Relaxed point defects in Li2ThPt3 (P6/mmm)

Each is one defect in a periodic cell, named by the atoms that it adds and removes. Nearby atoms may have rearranged, and its site needn't be the most stable one. Unless it was free, the lattice is the bulk crystal's, which may come from another functional.

One Pt vacancy (Li18Pt26Th9), relaxed in r2SCAN:
53
Lattice="-8.1853 -4.7258 0 8.1853 -4.7258 0 0 0 11.4546" pbc="T T T"
Li -2.766 -7.844 0.007
Li 0.038 -6.334 0.007
Li 0.038 -3.118 0.007
Li -2.766 -1.608 0.007
Li -5.457 -6.153 0.123
Li -5.457 -3.299 0.123
Pt -1.364 -7.089 1.909
Pt 1.396 -7.012 1.909
Pt 4.061 -7.012 1.909
Pt -0.14 -4.726 1.909
Pt 5.597 -4.726 1.909
Pt -1.364 -2.363 1.909
Pt 1.396 -2.44 1.909
Pt 4.061 -2.44 1.909
Li -5.457 -6.153 3.695
Li -5.457 -3.299 3.695
Li -2.766 -7.844 3.812
Li 0.038 -6.334 3.812
Li 0.038 -3.118 3.812
Li -2.766 -1.608 3.812
Th -2.576 -4.726 3.89
Th 2.728 -4.726 3.872
Th 8.032 -4.726 3.89
Pt -4.101 -7.062 5.701
Pt -1.364 -7.089 5.714
Pt 1.372 -7.115 5.701
Pt -5.457 -4.726 5.72
Pt 0.03 -4.726 5.703
Pt 5.427 -4.726 5.703
Pt -4.101 -2.39 5.701
Pt -1.364 -2.363 5.714
Pt 1.372 -2.336 5.701
Li 2.728 -7.858 7.636
Li 0.016 -6.304 7.636
Li 5.441 -6.304 7.636
Th -8.172 -4.726 7.636
Th -2.741 -4.726 7.636
Th 2.728 -4.726 7.636
Li 0.016 -3.147 7.636
Li 5.441 -3.147 7.636
Li 2.728 -1.594 7.636
Pt -4.101 -7.062 9.572
Pt -1.364 -7.089 9.559
Pt 1.372 -7.115 9.572
Pt -5.457 -4.726 9.553
Pt 0.03 -4.726 9.57
Pt 5.427 -4.726 9.57
Pt -4.101 -2.39 9.572
Pt -1.364 -2.363 9.559
Pt 1.372 -2.336 9.572
Th -2.576 -4.726 11.383
Th 2.728 -4.726 11.401
Th 8.032 -4.726 11.383
